Relaxed structures from a DFT study of Al(CH3)Br adsorbed on Mo(111)

They can include metastable forms and reference structures, such as a clean host or a free molecule. Learned potentials proposed many of the starting structures, and made any amorphous part.

A slab (AlBrCH3Mo84), relaxed in rev-vdW-DF2 with the first 42 atoms held:
90
Lattice="11.7814 0 0 -5.8907 10.203 0 0 0 25" pbc="T T F"
Mo 9.257 0.486 6
Mo 1.683 1.943 6
Mo 5.891 3.401 6
Mo -1.683 4.859 6
Mo 2.525 6.316 6
Mo 6.732 7.774 6
Mo -0.841 9.231 6
Mo 6.732 0.972 6.909
Mo -0.841 2.429 6.909
Mo 3.366 3.887 6.909
Mo 7.574 5.344 6.909
Mo 0 6.802 6.909
Mo 4.208 8.26 6.909
Mo -3.366 9.717 6.909
Mo 0 0 7.818
Mo 4.208 1.458 7.818
Mo 8.415 2.915 7.818
Mo 0.842 4.373 7.818
Mo 5.049 5.83 7.818
Mo -2.525 7.288 7.818
Mo 1.683 8.745 7.818
Mo 9.257 0.486 8.727
Mo 1.683 1.943 8.727
Mo 5.891 3.401 8.727
Mo -1.683 4.859 8.727
Mo 2.525 6.316 8.727
Mo 6.732 7.774 8.727
Mo -0.841 9.231 8.727
Mo 6.732 0.972 9.636
Mo -0.841 2.429 9.636
Mo 3.366 3.887 9.636
Mo 7.574 5.344 9.636
Mo 0 6.802 9.636
Mo 4.208 8.26 9.636
Mo -3.366 9.717 9.636
Mo 0 0 10.545
Mo 4.208 1.458 10.545
Mo 8.415 2.915 10.545
Mo 0.842 4.373 10.545
Mo 5.049 5.83 10.545
Mo -2.525 7.288 10.545
Mo 1.683 8.745 10.545
Mo 9.258 0.484 11.468
Mo 1.676 1.948 11.467
Mo 5.89 3.403 11.454
Mo -1.678 4.862 11.469
Mo 2.524 6.319 11.47
Mo 6.733 7.776 11.469
Mo -0.841 9.224 11.467
Mo 6.732 0.962 12.392
Mo -0.841 2.428 12.397
Mo 3.358 3.884 12.398
Mo 7.577 5.343 12.393
Mo -0.003 6.792 12.405
Mo 4.202 8.256 12.405
Mo -3.367 9.711 12.389
Mo 4.2 1.445 13.245
Mo 0.002 0.007 13.29
Mo 8.419 2.91 13.254
Mo 0.851 4.37 13.301
Mo 5.045 5.833 13.282
Mo -2.542 7.276 13.298
Mo 1.669 8.756 13.289
Mo 5.892 3.373 14.167
Mo 9.253 0.508 14.281
Mo 1.718 1.944 14.281
Mo -1.698 4.827 14.284
Mo 2.522 6.327 14.301
Mo 6.71 7.778 14.294
Mo -0.865 9.229 14.273
Mo 6.713 0.983 15.036
Mo -0.842 2.431 15.025
Mo 7.558 5.32 15.048
Mo -0.02 6.795 15.019
Mo 4.184 8.301 15.022
Mo -3.363 9.721 15.022
Mo 3.396 3.872 15.058
Mo 0.001 0.015 15.738
Mo 0.842 4.38 15.748
Mo 5.039 5.841 15.742
Mo -2.546 7.286 15.747
Mo 1.657 8.757 15.738
Mo 4.166 1.386 15.853
Mo 8.418 2.881 15.862
Al 5.97 3.45 16.811
C 7.754 3.171 18.031
H 8.667 3.811 17.993
Br 4.56 1.965 18.377
H 8.01 2.16 18.399
H 7.147 3.649 18.821

A slab (AlBrCH3Mo84), relaxed in rev-vdW-DF2 with the first 42 atoms held:
90
Lattice="11.7814 0 0 -5.8907 10.203 0 0 0 25" pbc="T T F"
Mo 9.257 0.486 6
Mo 1.683 1.943 6
Mo 5.891 3.401 6
Mo -1.683 4.859 6
Mo 2.525 6.316 6
Mo 6.732 7.774 6
Mo -0.841 9.231 6
Mo 6.732 0.972 6.909
Mo -0.841 2.429 6.909
Mo 3.366 3.887 6.909
Mo 7.574 5.344 6.909
Mo 0 6.802 6.909
Mo 4.208 8.26 6.909
Mo -3.366 9.717 6.909
Mo 0 0 7.818
Mo 4.208 1.458 7.818
Mo 8.415 2.915 7.818
Mo 0.842 4.373 7.818
Mo 5.049 5.83 7.818
Mo -2.525 7.288 7.818
Mo 1.683 8.745 7.818
Mo 9.257 0.486 8.727
Mo 1.683 1.943 8.727
Mo 5.891 3.401 8.727
Mo -1.683 4.859 8.727
Mo 2.525 6.316 8.727
Mo 6.732 7.774 8.727
Mo -0.841 9.231 8.727
Mo 6.732 0.972 9.636
Mo -0.841 2.429 9.636
Mo 3.366 3.887 9.636
Mo 7.574 5.344 9.636
Mo 0 6.802 9.636
Mo 4.208 8.26 9.636
Mo -3.366 9.717 9.636
Mo 0 0 10.545
Mo 4.208 1.458 10.545
Mo 8.415 2.915 10.545
Mo 0.842 4.373 10.545
Mo 5.049 5.83 10.545
Mo -2.525 7.288 10.545
Mo 1.683 8.745 10.545
Mo 9.257 0.479 11.467
Mo 1.685 1.941 11.468
Mo 5.884 3.406 11.467
Mo -1.684 4.86 11.454
Mo 2.53 6.319 11.469
Mo 6.732 7.777 11.47
Mo -0.841 9.233 11.469
Mo 6.732 0.965 12.39
Mo -0.841 2.42 12.393
Mo 3.367 3.886 12.397
Mo 7.566 5.342 12.399
Mo 0.004 6.801 12.393
Mo 4.205 8.25 12.405
Mo -3.372 9.713 12.405
Mo 8.408 2.902 13.246
Mo 11.767 0.011 13.289
Mo 4.21 1.464 13.29
Mo 0.846 4.368 13.254
Mo 5.059 5.827 13.301
Mo -2.529 7.29 13.282
Mo 1.666 8.733 13.298
Mo -1.681 4.83 14.169
Mo 9.233 0.483 14.274
Mo 1.679 1.965 14.281
Mo 5.926 3.402 14.282
Mo 2.509 6.284 14.285
Mo 6.73 7.785 14.301
Mo -0.864 9.236 14.294
Mo 6.734 0.975 15.021
Mo -0.86 2.441 15.035
Mo 3.366 3.889 15.024
Mo -0.016 6.778 15.048
Mo 4.188 8.253 15.019
Mo -3.389 9.758 15.022
Mo 7.603 5.33 15.056
Mo 11.756 0.011 15.738
Mo 4.208 1.472 15.737
Mo 5.05 5.837 15.748
Mo -2.534 7.298 15.742
Mo 1.662 8.745 15.747
Mo 8.375 2.843 15.851
Mo 0.847 4.338 15.862
Al -1.599 4.908 16.812
C 0.188 4.631 18.03
H 1.098 5.277 17.992
Br 8.769 3.434 18.377
H 0.451 3.621 18.394
H -0.418 5.103 18.825

A slab (AlBrCH3Mo84), relaxed in rev-vdW-DF2 with the first 42 atoms held:
90
Lattice="11.7814 0 0 -5.8907 10.203 0 0 0 25" pbc="T T F"
Mo 9.257 0.486 6
Mo 1.683 1.943 6
Mo 5.891 3.401 6
Mo -1.683 4.859 6
Mo 2.525 6.316 6
Mo 6.732 7.774 6
Mo -0.841 9.231 6
Mo 6.732 0.972 6.909
Mo -0.841 2.429 6.909
Mo 3.366 3.887 6.909
Mo 7.574 5.344 6.909
Mo 0 6.802 6.909
Mo 4.208 8.26 6.909
Mo -3.366 9.717 6.909
Mo 0 0 7.818
Mo 4.208 1.458 7.818
Mo 8.415 2.915 7.818
Mo 0.842 4.373 7.818
Mo 5.049 5.83 7.818
Mo -2.525 7.288 7.818
Mo 1.683 8.745 7.818
Mo 9.257 0.486 8.727
Mo 1.683 1.943 8.727
Mo 5.891 3.401 8.727
Mo -1.683 4.859 8.727
Mo 2.525 6.316 8.727
Mo 6.732 7.774 8.727
Mo -0.841 9.231 8.727
Mo 6.732 0.972 9.636
Mo -0.841 2.429 9.636
Mo 3.366 3.887 9.636
Mo 7.574 5.344 9.636
Mo 0 6.802 9.636
Mo 4.208 8.26 9.636
Mo -3.366 9.717 9.636
Mo 0 0 10.545
Mo 4.208 1.458 10.545
Mo 8.415 2.915 10.545
Mo 0.842 4.373 10.545
Mo 5.049 5.83 10.545
Mo -2.525 7.288 10.545
Mo 1.683 8.745 10.545
Mo 9.263 0.489 11.467
Mo 1.685 1.938 11.47
Mo 5.893 3.399 11.468
Mo -1.686 4.86 11.467
Mo 2.525 6.315 11.456
Mo 6.735 7.773 11.468
Mo -0.847 9.236 11.467
Mo 6.729 0.966 12.392
Mo -0.841 2.422 12.398
Mo 3.363 3.875 12.391
Mo 7.574 5.342 12.403
Mo -0.006 6.8 12.393
Mo 4.211 8.26 12.397
Mo -3.372 9.717 12.405
Mo 1.671 8.753 13.25
Mo 4.2 1.472 13.299
Mo 8.414 2.905 13.29
Mo 0.829 4.365 13.251
Mo 5.048 5.826 13.281
Mo -2.514 7.289 13.291
Mo 5.876 10.193 13.299
Mo 2.499 6.318 14.171
Mo 9.231 0.448 14.281
Mo 1.659 1.965 14.289
Mo 5.896 3.409 14.294
Mo -1.667 4.845 14.276
Mo 6.74 7.761 14.295
Mo -0.84 9.246 14.273
Mo 6.73 0.96 15.025
Mo -0.849 2.42 15.024
Mo 7.613 5.334 15.02
Mo 0.013 6.8 15.035
Mo -3.37 9.724 15.021
Mo 3.348 3.904 15.051
Mo 4.178 8.231 15.053
Mo 4.202 1.462 15.748
Mo 8.418 2.896 15.738
Mo 5.052 5.823 15.744
Mo -2.517 7.292 15.739
Mo 5.884 10.186 15.745
Mo 1.622 8.793 15.845
Mo 0.794 4.369 15.863
Al 2.514 6.186 16.819
H 1.453 3.668 17.992
C 1.363 4.779 18.036
H 0.361 5.065 18.405
Br 1.954 8.142 18.371
H 2.079 5.055 18.831
